Relaxed structures: Pmc21 ScAlN2(010) [wurtzite (10-10)] on P63/mmc WSe2(0001)

4 cells of ScAlN2(010) on 7 of WSe2(0001), with [100] along [11-20]; the film is strained by +4.7% and −3.9% in the plane and −0.4% along its normal. The learned potential PET-MAD placed the film on the substrate, for up to three pairs of terminations. DFT then relaxed up to 6 Å on each side of the interface, with the rest of the substrate held and the rest of the film rigid, and the same atoms of each slab alone.

The interface (32 Al, 64 N, 32 Sc, 56 Se and 28 W atoms), relaxed in r2SCAN+rVV10:
212
Lattice="3.2993 0 0 -1.6497 20.001 0 0 0 60.48" pbc="T T F"
Se 1.656 0.946 6.661
Se 0.006 3.803 6.661
Se 1.656 6.66 6.661
Se 0.006 9.518 6.661
Se 1.656 12.375 6.661
Se 0.006 15.232 6.661
Se 1.656 18.089 6.661
W 0.004 1.898 8.325
W 1.653 4.755 8.325
W 0.004 7.613 8.325
W 1.653 10.47 8.325
W 0.004 13.327 8.325
W 1.653 16.185 8.325
W 0.004 19.042 8.325
Se 1.653 0.945 9.985
Se 0.004 3.803 9.985
Se 1.653 6.66 9.985
Se 0.004 9.517 9.985
Se 1.653 12.374 9.985
Se 0.004 15.232 9.985
Se 1.653 18.089 9.985
Se 0 1.905 13.301
Se 1.65 4.762 13.301
Se 0 7.619 13.301
Se 1.65 10.477 13.301
Se 0 13.334 13.301
Se 1.65 16.191 13.301
Se 0 19.049 13.301
W 1.65 0.952 14.967
W 0 3.81 14.967
W 1.65 6.667 14.967
W 0 9.524 14.967
W 1.65 12.382 14.967
W 0 15.239 14.967
W 1.65 18.096 14.967
Se 0 1.905 16.634
Se 1.65 4.762 16.634
Se 0 7.619 16.634
Se 1.65 10.477 16.634
Se 0 13.334 16.634
Se 1.65 16.191 16.634
Se 0 19.049 16.634
Se 1.65 0.952 19.843
Se 0 3.81 19.843
Se 1.65 6.667 19.843
Se 0 9.524 19.843
Se 1.65 12.382 19.843
Se 0 15.239 19.843
Se 1.65 18.096 19.843
W 0 1.905 21.509
W 1.65 4.762 21.509
W 0 7.619 21.509
W 1.65 10.477 21.509
W 0 13.334 21.509
W 1.65 16.191 21.509
W 0 19.049 21.509
Se 1.65 0.952 23.175
Se 0 3.81 23.175
Se 1.65 6.667 23.175
Se 0 9.524 23.175
Se 1.65 12.382 23.175
Se 0 15.239 23.175
Se 1.65 18.096 23.175
Se 0.024 0.004 26.393
Se 1.677 2.867 26.426
Se 0.033 5.74 26.386
Se 1.665 8.613 26.458
Se 0.017 11.443 26.465
Se 1.655 14.302 26.468
Se 0.016 17.129 26.469
W 0.026 1.885 28.076
W 1.687 4.81 28.062
W 0.017 7.602 28.083
W 1.672 10.519 28.148
W 0.006 13.339 28.12
W 1.665 16.194 28.15
W 0.025 19.083 28.07
Se 1.675 2.883 29.708
Se 0.025 0.009 29.765
Se 0.034 5.711 29.764
Se 1.658 8.565 29.75
Se 0.017 11.445 29.828
Se 1.648 14.285 29.809
Se 0.017 17.192 29.777
Sc -0.465 13.253 32.447
Sc 1.969 3.193 32.534
Sc 2.39 8.209 32.509
Sc -0.066 18.229 32.504
N 1.791 0.262 32.589
N 2.189 5.225 32.589
N -0.677 10.224 32.582
N -0.248 15.267 32.586
Al 0.145 0.729 33.427
Al 0.548 5.719 33.418
Al 0.98 10.738 33.396
Al 1.404 15.745 33.412
N 0.719 7.621 33.54
N 1.155 12.651 33.49
N 1.554 17.65 33.533
N 0.296 2.627 33.562
N 0.095 0.132 35.213
N 0.497 5.137 35.213
N 0.924 10.152 35.191
N 1.346 15.144 35.195
Al 0.351 3.273 35.331
Al 0.772 8.283 35.307
Al 1.199 13.275 35.285
Al 1.603 18.269 35.32
N 1.998 2.825 36.239
N 2.418 7.84 36.229
N -0.455 12.836 36.215
N -0.051 17.822 36.231
Sc 1.766 0.689 36.278
Sc 2.171 5.7 36.276
Sc -0.703 10.695 36.269
Sc -0.283 15.681 36.272
Sc 1.976 3.187 38.332
Sc 2.389 8.187 38.332
Sc -0.498 13.187 38.332
Sc -0.086 18.187 38.332
N 1.794 0.339 38.372
N 2.206 5.339 38.372
N -0.68 10.339 38.372
N -0.268 15.339 38.372
Al 0.151 0.763 39.305
Al 0.563 5.764 39.305
Al 0.975 10.764 39.305
Al 1.388 15.764 39.305
N 0.301 2.635 39.427
N 0.714 7.635 39.427
N 1.126 12.635 39.427
N 1.538 17.635 39.427
N 0.095 0.136 41.062
N 0.507 5.137 41.062
N 0.919 10.137 41.062
N 1.332 15.137 41.062
Al 0.357 3.264 41.185
Al 0.77 8.264 41.185
Al 1.182 13.264 41.185
Al 1.594 18.265 41.185
N 2 2.842 42.118
N 2.412 7.842 42.118
N -0.475 12.843 42.118
N -0.062 17.843 42.118
Sc 1.77 0.685 42.159
Sc 2.183 5.686 42.159
Sc -0.704 10.686 42.159
Sc -0.292 15.686 42.159
Sc 1.976 3.187 44.226
Sc 2.389 8.187 44.226
Sc -0.498 13.187 44.226
Sc -0.086 18.187 44.226
N 1.794 0.339 44.267
N 2.206 5.339 44.267
N -0.68 10.339 44.267
N -0.268 15.339 44.267
Al 0.151 0.763 45.2
Al 0.563 5.764 45.2
Al 0.975 10.764 45.2
Al 1.388 15.764 45.2
N 0.301 2.635 45.321
N 0.714 7.635 45.321
N 1.126 12.635 45.321
N 1.538 17.635 45.321
N 0.095 0.136 46.957
N 0.507 5.137 46.957
N 0.919 10.137 46.957
N 1.332 15.137 46.957
Al 0.357 3.264 47.079
Al 0.77 8.264 47.079
Al 1.182 13.264 47.079
Al 1.594 18.265 47.079
N 2 2.842 48.013
N 2.412 7.842 48.013
N -0.475 12.843 48.013
N -0.062 17.843 48.013
Sc 1.77 0.685 48.054
Sc 2.183 5.686 48.054
Sc -0.704 10.686 48.054
Sc -0.292 15.686 48.054
Sc 1.975 3.189 50.113
Sc 2.388 8.189 50.113
Sc -0.499 13.19 50.113
Sc -0.087 18.19 50.113
N 1.796 0.334 50.156
N 2.208 5.334 50.156
N -0.678 10.334 50.156
N -0.266 15.335 50.156
Al 0.151 0.771 51.065
Al 0.563 5.771 51.065
Al 0.975 10.771 51.065
Al 1.388 15.771 51.065
N 0.3 2.634 51.184
N 0.713 7.634 51.184
N 1.125 12.634 51.184
N 1.538 17.634 51.184
N 0.099 0.122 52.84
N 0.511 5.122 52.84
N 0.924 10.122 52.84
N 1.336 15.123 52.84
Al 0.351 3.213 52.988
Al 0.763 8.213 52.988
Al 1.175 13.213 52.988
Al 1.588 18.214 52.988
Sc 1.775 0.729 53.841
N 1.996 2.743 53.825
Sc 2.188 5.729 53.841
N 2.409 7.743 53.825
Sc -0.699 10.729 53.841
N -0.478 12.743 53.825
Sc -0.287 15.73 53.841
N -0.066 17.744 53.825

The strained slab of Pmc21 ScAlN2(010) [wurtzite (10-10)] alone (32 Al, 64 N and 32 Sc atoms), relaxed in r2SCAN+rVV10:
128
Lattice="3.2993 0 0 -1.6497 20.001 0 0 0 34.56" pbc="T T F"
Sc 1.988 3.24 6.61
Sc 2.401 8.241 6.61
Sc -0.486 13.24 6.61
Sc -0.074 18.241 6.61
N 1.791 0.254 6.652
N 2.204 5.254 6.652
N -0.683 10.255 6.652
N -0.271 15.254 6.652
Al 0.145 0.735 7.485
Al 0.558 5.735 7.485
Al 0.971 10.736 7.485
Al 1.383 15.735 7.485
N 0.306 2.649 7.625
N 0.719 7.65 7.625
N 1.131 12.65 7.626
N 1.543 17.65 7.625
N 0.094 0.156 9.287
N 0.507 5.156 9.287
N 0.919 10.156 9.287
N 1.331 15.157 9.287
Al 0.36 3.292 9.406
Al 0.772 8.292 9.406
Al 1.185 13.292 9.406
Al 1.597 18.292 9.406
N 2.006 2.846 10.317
N 2.418 7.846 10.317
N -0.469 12.846 10.317
N -0.056 17.847 10.317
Sc 1.766 0.705 10.359
Sc 2.179 5.705 10.359
Sc -0.708 10.705 10.359
Sc -0.296 15.706 10.359
Sc 1.977 3.202 12.419
Sc 2.39 8.202 12.419
Sc -0.497 13.203 12.419
Sc -0.085 18.203 12.419
N 1.795 0.354 12.46
N 2.207 5.354 12.46
N -0.679 10.355 12.46
N -0.267 15.355 12.46
Al 0.152 0.779 13.393
Al 0.564 5.779 13.393
Al 0.976 10.779 13.393
Al 1.389 15.78 13.393
N 0.302 2.65 13.514
N 0.715 7.65 13.514
N 1.127 12.651 13.514
N 1.539 17.651 13.514
N 0.096 0.152 15.149
N 0.508 5.152 15.149
N 0.921 10.152 15.149
N 1.333 15.153 15.149
Al 0.358 3.279 15.272
Al 0.771 8.28 15.272
Al 1.183 13.28 15.272
Al 1.595 18.28 15.272
Sc 1.771 0.701 16.247
N 2.001 2.858 16.206
Sc 2.183 5.701 16.247
N 2.413 7.858 16.206
Sc -0.703 10.701 16.247
N -0.474 12.858 16.206
Sc -0.291 15.702 16.247
N -0.061 17.858 16.206
Sc 1.977 3.202 18.314
Sc 2.39 8.202 18.314
Sc -0.497 13.203 18.314
Sc -0.085 18.203 18.314
N 1.795 0.354 18.355
N 2.207 5.354 18.355
N -0.679 10.355 18.355
N -0.267 15.355 18.355
Al 0.152 0.779 19.288
Al 0.564 5.779 19.288
Al 0.976 10.779 19.288
Al 1.389 15.78 19.288
N 0.302 2.65 19.409
N 0.715 7.65 19.409
N 1.127 12.651 19.409
N 1.539 17.651 19.409
N 0.096 0.152 21.044
N 0.508 5.152 21.044
N 0.921 10.152 21.044
N 1.333 15.153 21.044
Al 0.358 3.279 21.167
Al 0.771 8.28 21.167
Al 1.183 13.28 21.167
Al 1.595 18.28 21.167
Sc 1.771 0.701 22.141
N 2.001 2.858 22.101
Sc 2.183 5.701 22.141
N 2.413 7.858 22.101
Sc -0.703 10.701 22.141
N -0.474 12.858 22.101
Sc -0.291 15.702 22.141
N -0.061 17.858 22.101
N 1.797 0.349 24.244
Sc 1.976 3.204 24.2
N 2.209 5.349 24.244
Sc 2.389 8.205 24.2
N -0.678 10.35 24.244
Sc -0.498 13.205 24.2
N -0.265 15.35 24.244
Sc -0.086 18.205 24.2
Al 0.151 0.786 25.152
Al 0.564 5.786 25.152
Al 0.976 10.787 25.152
Al 1.389 15.787 25.152
N 0.301 2.649 25.272
N 0.714 7.649 25.272
N 1.126 12.649 25.272
N 1.539 17.65 25.272
N 0.1 0.137 26.927
N 0.512 5.137 26.927
N 0.925 10.138 26.927
N 1.337 15.138 26.927
Al 0.352 3.228 27.075
Al 0.764 8.229 27.075
Al 1.176 13.229 27.075
Al 1.589 18.229 27.075
Sc 1.776 0.744 27.929
N 1.997 2.758 27.913
Sc 2.189 5.745 27.929
N 2.41 7.758 27.913
Sc -0.698 10.745 27.929
N -0.477 12.759 27.913
Sc -0.286 15.745 27.929
N -0.065 17.759 27.913
